Relaxed structures from a DFT study of an adlayer of tmeda on Ni(111)

They can include metastable forms and reference structures, such as a clean host or a free molecule. Learned potentials proposed many of the starting structures, and made any amorphous part.

A slab (C6H16N2Ni64, net moment 39.3 μB), relaxed in rev-vdW-DF2 with the first 32 atoms held:
88
Lattice="9.8909 0 0 -4.9455 8.5658 0 0 0 27.5" pbc="T T F"
Ni 0 0 6
Ni 2.473 0 6
Ni 4.946 0 6
Ni 7.418 0 6
Ni -1.236 2.141 6
Ni 1.236 2.141 6
Ni 3.709 2.141 6
Ni 6.182 2.141 6
Ni -2.473 4.283 6
Ni 0 4.283 6
Ni 2.473 4.283 6
Ni 4.946 4.283 6
Ni -3.709 6.424 6
Ni -1.236 6.424 6
Ni 1.236 6.424 6
Ni 3.709 6.424 6
Ni 0 1.428 8.019
Ni 2.473 1.428 8.019
Ni 4.946 1.428 8.019
Ni 7.418 1.428 8.019
Ni -1.236 3.569 8.019
Ni 1.236 3.569 8.019
Ni 3.709 3.569 8.019
Ni 6.182 3.569 8.019
Ni -2.473 5.71 8.019
Ni 0 5.71 8.019
Ni 2.473 5.71 8.019
Ni 4.946 5.71 8.019
Ni -3.709 7.852 8.019
Ni -1.236 7.852 8.019
Ni 1.236 7.852 8.019
Ni 3.709 7.852 8.019
Ni 1.244 0.712 10.022
Ni 3.719 0.709 10.027
Ni 6.19 0.705 10.015
Ni 8.655 0.715 10.013
Ni 0.007 2.855 10.024
Ni 2.479 2.855 10.026
Ni 4.946 2.851 10.011
Ni 1.234 4.996 10.024
Ni 6.196 4.987 10.045
Ni -2.465 7.139 10.015
Ni 0.011 7.131 10.024
Ni 4.936 7.126 10.048
Ni 7.42 2.875 10.058
Ni -1.253 4.984 10.073
Ni 3.711 5.012 10.051
Ni 2.498 7.119 10.068
Ni 0.012 0.022 11.99
Ni 2.483 0.009 12.026
Ni 7.419 0.005 11.999
Ni -1.221 2.142 12
Ni 1.243 2.142 12.035
Ni 3.707 2.132 12.025
Ni 6.172 2.118 11.991
Ni 0.01 4.277 12.026
Ni 2.463 4.271 12.012
Ni 4.935 4.254 11.976
Ni -3.679 6.448 11.977
Ni -1.22 6.44 12.017
Ni 1.235 6.418 12.024
Ni 0.008 8.561 12.032
Ni 7.401 4.295 12.264
Ni 3.74 6.409 12.261
H 5.075 4.045 14.129
H -3.825 6.653 14.127
H 6.631 2.205 14.442
N 7.138 4.267 14.423
N 4.003 6.432 14.42
H 4.51 8.494 14.441
H 8.382 2.558 14.547
H 2.759 8.141 14.544
H 3.103 4.525 14.735
H -1.854 6.175 14.739
C 5.737 4.605 14.823
H -0.76 4.783 14.843
H 2.008 5.916 14.837
C 5.403 6.094 14.822
C 7.384 2.88 14.881
C 3.756 7.819 14.879
C -1.767 5.141 15.098
C 3.015 5.558 15.094
H 5.561 4.192 15.838
H 5.579 6.508 15.836
H 7.323 2.829 15.989
H 3.815 7.87 15.986
H -1.905 5.106 16.198
H 3.152 5.593 16.194

A slab (C6H16N2Ni64, net moment 39.3 μB), relaxed in rev-vdW-DF2 with the first 32 atoms held:
88
Lattice="9.8909 0 0 -4.9455 8.5658 0 0 0 27.5" pbc="T T F"
Ni 0 0 6
Ni 2.473 0 6
Ni 4.946 0 6
Ni 7.418 0 6
Ni -1.236 2.141 6
Ni 1.236 2.141 6
Ni 3.709 2.141 6
Ni 6.182 2.141 6
Ni -2.473 4.283 6
Ni 0 4.283 6
Ni 2.473 4.283 6
Ni 4.946 4.283 6
Ni -3.709 6.424 6
Ni -1.236 6.424 6
Ni 1.236 6.424 6
Ni 3.709 6.424 6
Ni 0 1.428 8.019
Ni 2.473 1.428 8.019
Ni 4.946 1.428 8.019
Ni 7.418 1.428 8.019
Ni -1.236 3.569 8.019
Ni 1.236 3.569 8.019
Ni 3.709 3.569 8.019
Ni 6.182 3.569 8.019
Ni -2.473 5.71 8.019
Ni 0 5.71 8.019
Ni 2.473 5.71 8.019
Ni 4.946 5.71 8.019
Ni -3.709 7.852 8.019
Ni -1.236 7.852 8.019
Ni 1.236 7.852 8.019
Ni 3.709 7.852 8.019
Ni 1.23 0.702 10.022
Ni 3.71 0.715 10.015
Ni 6.19 0.715 10.015
Ni 8.668 0.702 10.024
Ni 0.005 2.846 10.022
Ni 2.478 2.85 10.022
Ni 4.95 2.865 10.03
Ni 7.422 2.85 10.023
Ni -1.234 4.993 10.007
Ni 1.241 4.993 10.007
Ni -2.493 7.129 10.047
Ni 0.004 7.145 9.999
Ni 2.501 7.13 10.05
Ni 3.715 5.016 10.064
Ni 6.186 5.014 10.066
Ni 4.95 7.102 10.168
Ni 0.003 0.02 12.044
Ni 2.477 0.026 11.988
Ni 4.951 0.01 11.995
Ni 7.413 0.027 11.997
Ni -1.23 2.14 12.028
Ni 1.237 2.141 12.029
Ni 3.717 2.147 12.028
Ni 6.18 2.148 12.027
Ni -2.453 4.262 12
Ni 0 4.27 11.998
Ni 2.466 4.261 11.99
Ni 4.948 4.285 12.027
Ni -1.203 6.418 11.966
Ni 1.21 6.427 11.965
Ni -3.645 6.417 12.313
Ni 3.651 6.436 12.313
H 1.164 5.702 14.263
H -1.156 7.136 14.269
H 2.395 4.415 14.417
H -2.388 8.421 14.425
H -1.729 4.882 14.512
N -3.153 6.436 14.468
N 3.162 6.399 14.466
H 1.739 7.953 14.516
H 6.496 4.327 14.733
H 4.641 4.969 14.736
H 5.259 7.864 14.742
H 3.405 8.508 14.735
C 2.098 5.416 14.772
C -2.09 7.42 14.777
C -2.69 5.128 14.987
C 2.701 7.706 14.989
C 4.364 5.93 15.195
C 5.536 6.901 15.197
H 1.923 5.378 15.868
H -1.917 7.454 15.873
H -2.556 5.179 16.087
H 2.569 7.652 16.09
H 4.066 5.723 16.244
H -4.058 7.105 16.247

A slab (C6H16N2Ni64, net moment 39.3 μB), relaxed in rev-vdW-DF2 with the first 32 atoms held:
88
Lattice="9.8909 0 0 -4.9455 8.5658 0 0 0 27.5" pbc="T T F"
Ni 0 0 6
Ni 2.473 0 6
Ni 4.946 0 6
Ni 7.418 0 6
Ni -1.236 2.141 6
Ni 1.236 2.141 6
Ni 3.709 2.141 6
Ni 6.182 2.141 6
Ni -2.473 4.283 6
Ni 0 4.283 6
Ni 2.473 4.283 6
Ni 4.946 4.283 6
Ni -3.709 6.424 6
Ni -1.236 6.424 6
Ni 1.236 6.424 6
Ni 3.709 6.424 6
Ni 0 1.428 8.019
Ni 2.473 1.428 8.019
Ni 4.946 1.428 8.019
Ni 7.418 1.428 8.019
Ni -1.236 3.569 8.019
Ni 1.236 3.569 8.019
Ni 3.709 3.569 8.019
Ni 6.182 3.569 8.019
Ni -2.473 5.71 8.019
Ni 0 5.71 8.019
Ni 2.473 5.71 8.019
Ni 4.946 5.71 8.019
Ni -3.709 7.852 8.019
Ni -1.236 7.852 8.019
Ni 1.236 7.852 8.019
Ni 3.709 7.852 8.019
Ni 3.703 0.705 10.029
Ni 6.184 0.707 10.014
Ni 8.676 0.693 10.047
Ni 7.415 2.848 9.999
Ni 0.006 2.852 10.007
Ni 2.48 2.853 10.024
Ni 4.944 2.854 10.015
Ni -1.232 4.996 10.007
Ni 1.247 4.997 10.022
Ni 3.717 5.006 10.024
Ni 6.179 5.018 10.049
Ni 0.007 7.138 10.021
Ni 2.491 7.131 10.022
Ni 1.223 0.701 10.066
Ni -2.487 7.127 10.064
Ni 4.979 7.152 10.168
Ni 3.708 2.132 12.029
Ni 6.173 2.136 11.995
Ni -1.244 2.166 11.966
Ni 1.247 2.16 12
Ni 0.016 4.282 11.998
Ni 2.474 4.282 12.03
Ni 4.93 4.262 11.997
Ni 7.433 4.253 11.966
Ni -1.208 6.423 11.99
Ni 1.241 6.418 12.027
Ni 3.694 6.41 12.044
Ni -2.473 8.562 12.027
Ni -0.006 8.564 12.026
Ni 2.447 8.551 11.987
Ni -0.027 0.051 12.311
Ni 6.21 6.364 12.314
H 7.937 1.79 14.272
H -1.741 4.631 14.266
H 7.481 0.067 14.413
H -1.283 6.354 14.406
N 9.573 0.449 14.47
H 0.264 2.473 14.531
H 5.933 3.95 14.534
N -3.375 5.974 14.468
H 1.606 1.341 14.746
H 4.591 5.082 14.748
H 4.178 7.006 14.729
H -2.924 7.983 14.723
C 8.178 0.841 14.775
C -1.98 5.581 14.769
C 0.555 1.522 15
C 5.643 4.902 15.001
C -3.598 7.249 15.19
C 4.853 7.741 15.193
H 8.051 0.962 15.871
H -1.85 5.459 15.865
H 0.439 1.601 16.101
H 5.76 4.827 16.102
H -3.261 7.109 16.239
H 4.521 7.881 16.243

A slab (C12H32N4Ni64, net moment 39.4 μB), relaxed in rev-vdW-DF2 with the first 32 atoms held:
112
Lattice="9.8909 0 0 -4.9455 8.5658 0 0 0 27.5" pbc="T T F"
Ni 0 0 6
Ni 2.473 0 6
Ni 4.946 0 6
Ni 7.418 0 6
Ni -1.236 2.141 6
Ni 1.236 2.141 6
Ni 3.709 2.141 6
Ni 6.182 2.141 6
Ni -2.473 4.283 6
Ni 0 4.283 6
Ni 2.473 4.283 6
Ni 4.946 4.283 6
Ni -3.709 6.424 6
Ni -1.236 6.424 6
Ni 1.236 6.424 6
Ni 3.709 6.424 6
Ni 0 1.428 8.019
Ni 2.473 1.428 8.019
Ni 4.946 1.428 8.019
Ni 7.418 1.428 8.019
Ni -1.236 3.569 8.019
Ni 1.236 3.569 8.019
Ni 3.709 3.569 8.019
Ni 6.182 3.569 8.019
Ni -2.473 5.71 8.019
Ni 0 5.71 8.019
Ni 2.473 5.71 8.019
Ni 4.946 5.71 8.019
Ni -3.709 7.852 8.019
Ni -1.236 7.852 8.019
Ni 1.236 7.852 8.019
Ni 3.709 7.852 8.019
Ni 1.227 0.704 10.047
Ni 3.716 0.713 10.009
Ni 6.195 0.71 10.022
Ni 7.426 2.846 10.021
Ni 0.004 2.852 10.012
Ni 2.477 2.859 10.015
Ni 4.954 2.856 10.022
Ni -1.236 4.991 10.013
Ni 3.715 5.001 10.027
Ni 6.182 4.997 10.02
Ni -2.471 7.136 10.008
Ni 8.676 0.693 10.069
Ni 1.239 5.014 10.066
Ni 0.019 7.127 10.058
Ni 2.455 7.122 10.078
Ni 4.942 7.155 10.067
Ni 4.95 0.016 12.002
Ni 3.719 2.146 12.002
Ni 6.189 2.142 12.023
Ni -1.237 2.15 12.012
Ni 1.246 2.163 11.985
Ni -0.012 4.266 11.997
Ni 2.483 4.283 12.021
Ni 4.95 4.281 12.024
Ni 7.411 4.27 12.017
Ni -3.696 6.405 12.005
Ni -1.258 6.412 11.986
Ni 3.705 6.417 12.028
Ni -2.438 8.56 11.98
Ni 2.47 8.561 12.02
Ni 0.049 0.004 12.262
Ni 1.199 6.411 12.325
H 2.322 4.239 14.296
N 0.297 0.085 14.435
H 2.343 0.611 14.371
H -1.249 5.831 14.416
H -0.511 8.062 14.356
H 8.094 0.056 14.467
H 8.823 1.651 14.529
H 1.218 1.992 14.461
H 4.028 2.75 14.521
H -3.423 6.943 14.51
H -0.116 4.474 14.574
N 0.778 6.403 14.582
H 4.742 6.586 14.697
C 1.409 0.971 14.831
H 1.163 8.492 14.794
C 8.904 0.632 14.942
C -0.332 5.494 14.924
H 2.8 6.669 15.025
C 5.53 7.3 14.966
C 0.358 7.769 14.967
C 2.38 4.59 15.35
C 1.969 6.057 15.396
C 4.173 3.016 15.583
H -1.81 3.172 15.631
H 5.242 2.9 15.81
N 3.752 4.393 15.805
H 1.538 0.992 15.93
H 1.67 3.966 15.947
H -0.499 5.488 16.023
H 0.078 7.796 16.042
H 5.657 7.321 16.067
H 3.602 2.293 16.215
H 1.757 6.356 16.446
C 8.701 0.647 16.462
C 7.896 2.913 16.682
N 7.568 1.501 16.82
H 3.533 8.194 16.816
H -0.268 0.977 16.996
H 7.051 3.525 17.028
C 3.936 4.764 17.198
H -1.097 3.196 17.282
H 3.725 5.832 17.356
H 4.982 4.584 17.489
H 3.281 4.176 17.886
H 6.809 0.15 18.238
C 7.1 1.209 18.166
H 6.217 1.825 18.393
H 7.872 1.41 18.945

A slab (C12H32N4Ni64, net moment 39.3 μB), relaxed in rev-vdW-DF2 with the first 32 atoms held:
112
Lattice="9.8909 0 0 -4.9455 8.5658 0 0 0 27.5" pbc="T T F"
Ni 0 0 6
Ni 2.473 0 6
Ni 4.946 0 6
Ni 7.418 0 6
Ni -1.236 2.141 6
Ni 1.236 2.141 6
Ni 3.709 2.141 6
Ni 6.182 2.141 6
Ni -2.473 4.283 6
Ni 0 4.283 6
Ni 2.473 4.283 6
Ni 4.946 4.283 6
Ni -3.709 6.424 6
Ni -1.236 6.424 6
Ni 1.236 6.424 6
Ni 3.709 6.424 6
Ni 0 1.428 8.019
Ni 2.473 1.428 8.019
Ni 4.946 1.428 8.019
Ni 7.418 1.428 8.019
Ni -1.236 3.569 8.019
Ni 1.236 3.569 8.019
Ni 3.709 3.569 8.019
Ni 6.182 3.569 8.019
Ni -2.473 5.71 8.019
Ni 0 5.71 8.019
Ni 2.473 5.71 8.019
Ni 4.946 5.71 8.019
Ni -3.709 7.852 8.019
Ni -1.236 7.852 8.019
Ni 1.236 7.852 8.019
Ni 3.709 7.852 8.019
Ni 1.224 0.704 10.046
Ni 3.717 0.712 10.004
Ni 6.198 0.709 10.023
Ni 0.002 2.85 10.013
Ni 7.428 2.845 10.024
Ni 2.477 2.858 10.012
Ni 4.957 2.856 10.02
Ni -1.236 4.99 10.01
Ni 3.715 5.004 10.027
Ni 6.183 4.998 10.02
Ni -2.472 7.136 10.005
Ni 8.677 0.693 10.081
Ni 1.239 5.012 10.062
Ni 0.019 7.126 10.053
Ni 2.454 7.123 10.084
Ni 4.942 7.158 10.073
Ni 4.952 0.015 11.991
Ni -1.238 2.146 12.03
Ni 3.721 2.147 11.993
Ni 6.19 2.141 12.024
Ni 1.243 2.165 11.983
Ni -0.015 4.262 11.993
Ni 2.487 4.28 12.015
Ni 4.952 4.282 12.02
Ni 7.411 4.27 12.017
Ni -3.7 6.41 12.009
Ni -1.261 6.41 11.977
Ni 3.709 6.423 12.036
Ni -2.441 8.56 11.97
Ni 2.477 8.563 12.035
Ni 0.042 0.017 12.313
Ni 1.199 6.398 12.306
H 2.48 0.605 14.193
H 2.469 4.269 14.281
H -0.561 7.963 14.268
H -1.202 5.715 14.405
H -3.341 6.934 14.403
N 0.446 0.121 14.517
H 1.412 2.007 14.458
H 4.309 2.975 14.479
N 0.805 6.371 14.508
H -0.016 4.408 14.591
H 1.115 8.467 14.607
C 1.621 0.974 14.78
H -0.867 1.717 14.812
H 8.267 0.129 14.866
C -0.263 5.432 14.906
H 4.861 6.64 14.859
H 2.825 6.731 14.887
C 0.341 7.729 14.857
C -4.184 7.324 14.997
C 9.145 0.695 15.208
C 2.498 4.658 15.322
C 2.026 6.106 15.31
C 4.429 3.24 15.544
H 1.908 0.967 15.849
H 5.506 3.25 15.766
N 3.872 4.558 15.793
H 1.814 4.021 15.934
H 0.098 7.788 15.939
H -0.407 5.465 16.007
H -1.814 3.26 16.107
H -3.886 7.332 16.065
H 3.95 2.446 16.168
H 6.46 1.245 16.343
H 1.827 6.446 16.349
C 9.23 0.713 16.756
H 0.343 1.04 17.069
C -1.469 2.987 17.13
H -0.411 3.279 17.224
C 4.02 4.919 17.194
H 4.145 8.259 17.15
C 6.899 1.135 17.356
N 8.277 1.578 17.446
H 3.709 5.958 17.373
H 5.079 4.829 17.483
H 6.83 0.076 17.649
H -2.055 3.583 17.847
H 3.422 4.258 17.867
H 6.278 1.725 18.049

A slab (C12H32N4Ni64, net moment 39.3 μB), relaxed in rev-vdW-DF2 with the first 32 atoms held:
112
Lattice="9.8909 0 0 -4.9455 8.5658 0 0 0 27.5" pbc="T T F"
Ni 0 0 6
Ni 2.473 0 6
Ni 4.946 0 6
Ni 7.418 0 6
Ni -1.236 2.141 6
Ni 1.236 2.141 6
Ni 3.709 2.141 6
Ni 6.182 2.141 6
Ni -2.473 4.283 6
Ni 0 4.283 6
Ni 2.473 4.283 6
Ni 4.946 4.283 6
Ni -3.709 6.424 6
Ni -1.236 6.424 6
Ni 1.236 6.424 6
Ni 3.709 6.424 6
Ni 0 1.428 8.019
Ni 2.473 1.428 8.019
Ni 4.946 1.428 8.019
Ni 7.418 1.428 8.019
Ni -1.236 3.569 8.019
Ni 1.236 3.569 8.019
Ni 3.709 3.569 8.019
Ni 6.182 3.569 8.019
Ni -2.473 5.71 8.019
Ni 0 5.71 8.019
Ni 2.473 5.71 8.019
Ni 4.946 5.71 8.019
Ni -3.709 7.852 8.019
Ni -1.236 7.852 8.019
Ni 1.236 7.852 8.019
Ni 3.709 7.852 8.019
Ni 1.228 0.704 10.047
Ni 3.717 0.713 10.007
Ni 6.197 0.71 10.021
Ni 7.427 2.846 10.021
Ni 0.004 2.852 10.013
Ni 2.478 2.859 10.014
Ni 4.955 2.856 10.022
Ni -1.235 4.991 10.013
Ni 3.716 5.001 10.027
Ni 6.183 4.997 10.021
Ni -2.47 7.136 10.007
Ni 8.678 0.694 10.071
Ni 1.239 5.013 10.065
Ni 0.019 7.126 10.057
Ni 2.455 7.122 10.078
Ni 4.943 7.156 10.068
Ni 4.952 0.015 11.998
Ni -1.238 2.149 12.017
Ni 3.722 2.146 12
Ni 6.191 2.142 12.023
Ni 1.247 2.164 11.985
Ni -0.013 4.265 11.999
Ni 2.486 4.282 12.019
Ni 4.952 4.282 12.025
Ni 7.413 4.27 12.019
Ni -3.696 6.406 12.004
Ni -1.257 6.412 11.987
Ni 3.708 6.419 12.029
Ni -2.435 8.561 11.978
Ni 2.473 8.561 12.02
Ni 0.051 0.01 12.271
Ni 1.2 6.404 12.32
H 2.312 4.186 14.296
N 0.35 0.108 14.442
H 2.379 0.685 14.365
H -3.324 7.002 14.437
H -0.483 8.047 14.371
H 8.749 1.567 14.501
H 1.213 2.039 14.468
H 4.021 2.694 14.502
H -1.211 5.829 14.456
H -0.085 4.467 14.646
N 0.822 6.395 14.556
H 3.235 8.476 14.65
H 4.859 6.593 14.694
H 1.215 8.485 14.659
C 1.438 1.023 14.829
H 2.871 6.617 14.901
C 5.64 7.324 14.938
C 0.427 7.771 14.929
C 8.954 0.604 15.001
C -0.285 5.503 14.954
C 2.417 4.575 15.333
C 2.039 6.05 15.335
C 4.21 2.998 15.546
H 7.656 2.972 15.619
H 5.287 2.895 15.733
N 3.808 4.385 15.732
H 1.564 1.052 15.928
H 1.726 3.983 15.981
H -4.071 7.325 16.032
H 0.224 7.832 16.02
H -0.422 5.542 16.055
H 3.666 2.303 16.229
H 1.882 6.4 16.378
C 8.893 0.786 16.525
C 7.912 2.973 16.69
H 7.91 0.413 16.901
N -0.787 2.175 16.939
H 9.658 0.165 17.016
H -1.805 4.014 16.995
C 4.068 4.812 17.097
H 3.872 5.888 17.219
H 7.034 2.586 17.259
H 5.126 4.632 17.34
H 3.444 4.26 17.842
C -0.399 2.258 18.339
H 0.531 1.693 18.504
H -0.216 3.308 18.611
H 8.712 1.855 19.027

A slab (C18H48N6Ni64, net moment 39.5 μB), relaxed in rev-vdW-DF2 with the first 32 atoms held:
136
Lattice="9.8909 0 0 -4.9455 8.5658 0 0 0 27.5" pbc="T T F"
Ni 0 0 6
Ni 2.473 0 6
Ni 4.946 0 6
Ni 7.418 0 6
Ni -1.236 2.141 6
Ni 1.236 2.141 6
Ni 3.709 2.141 6
Ni 6.182 2.141 6
Ni -2.473 4.283 6
Ni 0 4.283 6
Ni 2.473 4.283 6
Ni 4.946 4.283 6
Ni -3.709 6.424 6
Ni -1.236 6.424 6
Ni 1.236 6.424 6
Ni 3.709 6.424 6
Ni 0 1.428 8.019
Ni 2.473 1.428 8.019
Ni 4.946 1.428 8.019
Ni 7.418 1.428 8.019
Ni -1.236 3.569 8.019
Ni 1.236 3.569 8.019
Ni 3.709 3.569 8.019
Ni 6.182 3.569 8.019
Ni -2.473 5.71 8.019
Ni 0 5.71 8.019
Ni 2.473 5.71 8.019
Ni 4.946 5.71 8.019
Ni -3.709 7.852 8.019
Ni -1.236 7.852 8.019
Ni 1.236 7.852 8.019
Ni 3.709 7.852 8.019
Ni 1.242 0.711 10.022
Ni 3.717 0.711 10.031
Ni 6.183 0.705 10.03
Ni 8.655 0.712 10.02
Ni 0.006 2.855 10.03
Ni 2.479 2.857 10.026
Ni 4.947 2.854 10.02
Ni 7.421 2.85 10.022
Ni -1.228 4.996 10.03
Ni 1.239 4.996 10.033
Ni 6.185 4.993 10.015
Ni -2.468 7.136 10.022
Ni 0.01 7.139 10.036
Ni 3.712 5.015 10.068
Ni 2.495 7.123 10.075
Ni 4.933 7.126 10.056
Ni 0.009 0.017 11.992
Ni 7.409 0.011 12.012
Ni -1.231 2.146 12.018
Ni 1.242 2.141 12.027
Ni 3.711 2.142 12.019
Ni 6.184 2.138 12.02
Ni -2.466 4.278 12.007
Ni 0 4.276 12.044
Ni 2.468 4.274 12.023
Ni 4.957 4.263 12.004
Ni -3.684 6.418 11.995
Ni -1.229 6.422 12.03
Ni 1.227 6.42 12.034
Ni -2.47 8.564 12.02
Ni 4.943 -0.001 12.059
Ni 3.718 6.415 12.285
H 6.025 6.452 14.207
H 4.637 8.493 14.234
N 3.926 6.514 14.446
H 2.947 2.319 14.511
H 6.882 3.352 14.531
H 1.899 0.164 14.63
H 5.264 4.884 14.586
H 1.898 5.976 14.612
H 2.899 8.351 14.601
H -1.679 5.361 14.818
C 5.247 5.958 14.818
C 3.893 7.938 14.831
H 3.044 4.699 15.023
H 7.517 1.798 15.078
H 4.587 2.542 15.174
C 2.841 5.772 15.154
C 3.62 2.041 15.345
C 7.46 2.864 15.337
N 3.799 0.608 15.351
N -1.106 3.441 15.389
H 0.192 1.812 15.544
H -2.231 7.392 15.473
C -2.407 8.475 15.495
H 5.838 0.43 15.724
C -1.16 4.862 15.656
H -0.141 5.275 15.695
H 5.46 6.133 15.886
H 4.133 8.063 15.903
C 4.881 0.133 16.195
C -0.133 2.672 16.157
H -0.089 7.597 16.175
H 3.168 2.424 16.289
H 6.897 2.977 16.294
H 0.765 3.298 16.287
H 1.993 0.166 16.431
H -1.688 5.107 16.607
C 2.597 6.147 16.624
H 2.21 7.176 16.665
H 4.463 4.218 16.873
H 1.761 5.497 16.977
H 8.445 1.415 17.313
C -0.601 2.097 17.502
N 3.736 6.081 17.537
C 4.935 0.652 17.641
H 5.078 1.746 17.617
C 4.17 4.72 17.804
H -1.456 6.961 17.786
H 0.227 1.465 17.915
H 5.856 0.229 18.122
H 0.529 4.439 18.191
H 3.372 4.111 18.288
N 3.752 0.383 18.452
N -1.055 3.083 18.482
H 5.048 4.735 18.469
H 3.194 7.834 18.565
C -1.367 7.53 18.72
C 3.447 6.785 18.778
C 0.044 3.88 19
H 7.254 1.885 19.17
H 2.599 6.332 19.343
H -0.514 7.107 19.303
H -2.29 7.373 19.298
H 4.337 6.77 19.425
H 3.891 2.205 19.489
H 0.822 3.254 19.501
C 8.115 2.441 19.569
C 3.797 1.13 19.698
H -0.336 4.608 19.732
H 8.753 1.727 20.144
H 4.653 0.826 20.347
H 2.868 0.967 20.265
H 7.742 3.201 20.271

A slab (C18H48N6Ni64, net moment 39.5 μB), relaxed in rev-vdW-DF2 with the first 32 atoms held:
136
Lattice="9.8909 0 0 -4.9455 8.5658 0 0 0 27.5" pbc="T T F"
Ni 0 0 6
Ni 2.473 0 6
Ni 4.946 0 6
Ni 7.418 0 6
Ni -1.236 2.141 6
Ni 1.236 2.141 6
Ni 3.709 2.141 6
Ni 6.182 2.141 6
Ni -2.473 4.283 6
Ni 0 4.283 6
Ni 2.473 4.283 6
Ni 4.946 4.283 6
Ni -3.709 6.424 6
Ni -1.236 6.424 6
Ni 1.236 6.424 6
Ni 3.709 6.424 6
Ni 0 1.428 8.019
Ni 2.473 1.428 8.019
Ni 4.946 1.428 8.019
Ni 7.418 1.428 8.019
Ni -1.236 3.569 8.019
Ni 1.236 3.569 8.019
Ni 3.709 3.569 8.019
Ni 6.182 3.569 8.019
Ni -2.473 5.71 8.019
Ni 0 5.71 8.019
Ni 2.473 5.71 8.019
Ni 4.946 5.71 8.019
Ni -3.709 7.852 8.019
Ni -1.236 7.852 8.019
Ni 1.236 7.852 8.019
Ni 3.709 7.852 8.019
Ni 1.24 0.714 10.024
Ni 3.712 0.716 10.035
Ni 6.187 0.711 10.02
Ni 8.662 0.713 10.017
Ni 2.483 2.854 10.032
Ni 4.945 2.856 10.034
Ni 7.421 2.857 10.013
Ni 3.71 4.997 10.03
Ni 6.187 4.997 10.025
Ni -2.468 7.133 10.027
Ni 0.005 7.134 10.024
Ni 2.478 7.129 10.028
Ni 4.949 7.135 10.032
Ni 0.008 2.875 10.058
Ni -1.214 4.987 10.067
Ni 1.224 4.983 10.072
Ni 0.006 0 12.018
Ni 1.252 2.131 12.005
Ni 6.184 2.14 12.005
Ni 8.648 2.131 11.986
Ni 2.493 4.284 12.023
Ni 4.949 4.285 12.034
Ni 7.4 4.286 12.004
Ni -3.703 6.424 12.031
Ni -1.239 6.442 12.021
Ni 1.247 6.435 12.02
Ni 3.714 6.423 12.043
Ni -2.468 8.563 12.029
Ni 0.007 8.563 12.014
Ni 2.478 8.562 12.011
Ni 3.724 2.136 12.064
Ni 0 4.292 12.285
H 0.229 0.068 14.266
H -1.446 2.58 14.276
H 0.974 2.369 14.366
H -0.506 6.258 14.429
H 5.579 0.021 14.535
H -2.222 4.17 14.509
N -0.096 4.188 14.451
H 1.972 3.811 14.676
H 6.489 1.521 14.786
C -1.373 3.537 14.818
H 8.493 0.336 14.946
C 1.013 3.327 14.912
H -3.462 6.727 14.89
H -1.727 8.527 15.043
C 0.013 5.538 15.089
H 1.079 5.817 15.065
C 9.517 0.018 15.197
C 5.709 0.876 15.222
N 4.464 1.609 15.326
H 5.091 3.599 15.286
N 4.565 7.227 15.685
C 3.381 0.758 15.788
H 0.068 0.746 15.914
H 2.45 1.335 15.864
H -1.411 3.343 15.907
C 5.906 6.703 15.865
C 4.6 2.899 15.992
H 0.926 3.133 15.997
H 6.066 0.484 16.203
H 3.589 3.302 16.162
H 5.848 5.652 16.187
H -1.706 5.635 16.372
H 2.619 7.036 16.408
C -0.616 5.714 16.478
H -3.384 7.273 16.606
H 3.581 0.288 16.776
H -0.414 6.768 16.783
C 3.654 7.023 16.8
H 6.465 2.676 17.064
H 1.849 4.874 17.183
H 3.828 6.01 17.199
C 5.418 2.936 17.293
H 8.337 0.476 17.502
N -0.224 4.783 17.54
H 5.433 3.997 17.655
C 3.686 8.068 17.927
C 1.133 5.009 18.005
H 2.901 2.348 18.07
N 4.97 2.035 18.349
H -2.179 4.663 18.314
H 1.27 6.036 18.417
N 4.985 8.247 18.567
H -0.131 1.771 18.684
C -1.158 4.887 18.655
H 2.896 7.804 18.675
H 1.378 4.287 18.796
H 5.399 6.191 18.768
C 3.659 2.392 18.863
H 6.924 1.699 19.04
H -1.161 5.906 19.11
C 0.073 0.91 19.342
H 3.647 3.419 19.304
C 5.94 1.991 19.431
H -0.886 4.164 19.439
C 5.361 7.103 19.379
H 3.369 1.681 19.65
H 1.07 1.043 19.787
H -3.528 7.263 19.807
H 6.05 2.976 19.946
H 9.216 0.917 20.171
H 5.631 1.248 20.182
H 4.647 6.924 20.218
